Relaxed surfaces of SbCuPd2 (Fm-3m)

Miller indices refer to the conventional cell with roughly a = 6.3 Å. A slab's termination, or an adsorbate's site, needn't be the most stable one. Unless it was free, the lattice is the bulk crystal's, which may come from another functional.

A (110) slab (7 Cu, 14 Pd and 7 Sb atoms), relaxed in r2SCAN:
28
Lattice="4.4629 0 0 0 6.3115 0 0 0 27.6686" pbc="T T F"
Sb 0 0 6.975
Pd 2.231 1.521 7.319
Cu 0 3.156 7.31
Pd 2.231 4.791 7.319
Pd 0 1.491 9.366
Sb 2.231 3.156 9.36
Pd 0 4.82 9.366
Cu 2.231 0 9.457
Sb 0 0 11.635
Pd 2.231 1.6 11.604
Cu 0 3.156 11.554
Pd 2.231 4.711 11.604
Cu 2.231 0 13.834
Pd 0 1.607 13.834
Sb 2.231 3.156 13.834
Pd 0 4.704 13.834
Sb 0 0 16.034
Pd 2.231 1.6 16.064
Cu 0 3.156 16.115
Pd 2.231 4.711 16.064
Cu 2.231 0 18.211
Pd 0 1.491 18.303
Sb 2.231 3.156 18.309
Pd 0 4.82 18.303
Pd 2.231 1.521 20.349
Pd 2.231 4.791 20.349
Cu 0 3.156 20.359
Sb 0 0 20.694

A (331) slab (8 Cu, 16 Pd and 8 Sb atoms), relaxed in r2SCAN with the first 12 atoms held:
32
Lattice="4.4629 0 0 2.2314 9.7266 0 0 0 25.5016" pbc="T T F"
Pd 2.231 5.631 10.76
Cu 4.463 4.095 11.122
Pd 2.231 2.56 11.484
Sb 4.463 1.024 11.846
Pd 4.463 9.215 12.208
Cu 2.231 7.679 12.57
Pd 4.463 6.143 12.932
Sb 2.231 4.607 13.294
Pd 4.463 3.072 13.656
Cu 2.231 1.536 14.018
Pd 0 0 14.38
Sb 4.463 8.191 14.742
Sb 2.231 9.598 7.44
Pd 2.232 1.316 7.466
Pd 4.461 8.194 8.026
Cu 2.23 6.698 8.322
Pd 4.463 5.184 8.737
Sb 2.231 3.642 8.796
Pd 4.463 2.068 9.237
Cu 2.23 0.521 9.831
Pd 2.23 8.769 10.04
Sb 4.463 7.188 10.429
Pd 2.231 6.58 15.155
Cu 4.463 5.039 15.312
Pd 2.23 3.567 15.665
Pd 2.229 0.56 16.375
Cu 2.231 8.615 16.818
Pd 4.462 6.934 17.077
Pd 4.462 3.932 17.571
Sb 2.23 5.499 17.699
Sb 4.461 1.278 17.82
Cu 2.23 2.619 18.01

A (111) slab (4 Cu, 8 Pd and 4 Sb atoms), relaxed in r2SCAN with the first 6 atoms held:
16
Lattice="4.4629 0 0 -2.2314 3.865 0 0 0 27.9447" pbc="T T F"
Pd 0 0 11.695
Sb 0 2.577 12.606
Pd 2.231 1.288 13.517
Cu 0 0 14.428
Pd 0 2.577 15.339
Sb 2.231 1.288 16.25
Cu 0 2.577 7.485
Sb 0 0 8.073
Pd 2.231 1.288 8.378
Pd 0 2.577 10.028
Cu 2.231 1.288 10.886
Pd 0 0 17.31
Cu 0 2.577 17.926
Pd 2.231 1.288 19.041
Sb 0 0 20.035
Pd 0 2.577 20.436

A (221) slab (10 Cu, 20 Pd and 10 Sb atoms), relaxed in r2SCAN with the first 14 atoms held:
40
Lattice="4.4629 0 0 0 13.3886 0 0 0 24.7991" pbc="T T F"
Cu 0 4.463 10.822
Sb 2.231 11.157 10.822
Pd 2.231 2.975 11.348
Pd 0 9.67 11.348
Sb 0 1.488 11.874
Cu 2.231 8.182 11.874
Pd 2.231 0 12.4
Pd 0 6.694 12.4
Sb 2.231 5.207 12.926
Cu 0 11.901 12.926
Pd 0 3.719 13.451
Pd 2.231 10.413 13.451
Cu 2.231 2.231 13.977
Sb 0 8.926 13.977
Pd 2.231 1.232 7.49
Sb 0 13.175 7.588
Cu 2.231 6.557 8.037
Pd 2.231 11.878 8.328
Pd 0 5.091 8.381
Sb 2.231 3.671 8.598
Cu 0 10.445 8.761
Pd 0 2.135 9.15
Sb 0 7.555 9.304
Pd 2.231 9.011 9.329
Cu 2.231 0.729 9.935
Pd 0 12.689 10.313
Pd 2.231 5.956 10.471
Pd 0 0.739 14.328
Pd 2.231 7.394 14.486
Cu 0 5.966 14.864
Pd 0 11.072 15.47
Sb 2.231 12.528 15.496
Pd 2.231 4.559 15.649
Cu 2.231 9.638 16.038
Sb 0 3.023 16.201
Pd 2.231 1.603 16.418
Pd 0 8.204 16.472
Cu 0 0.137 16.762
Sb 2.231 6.908 17.211
Pd 0 5.462 17.309
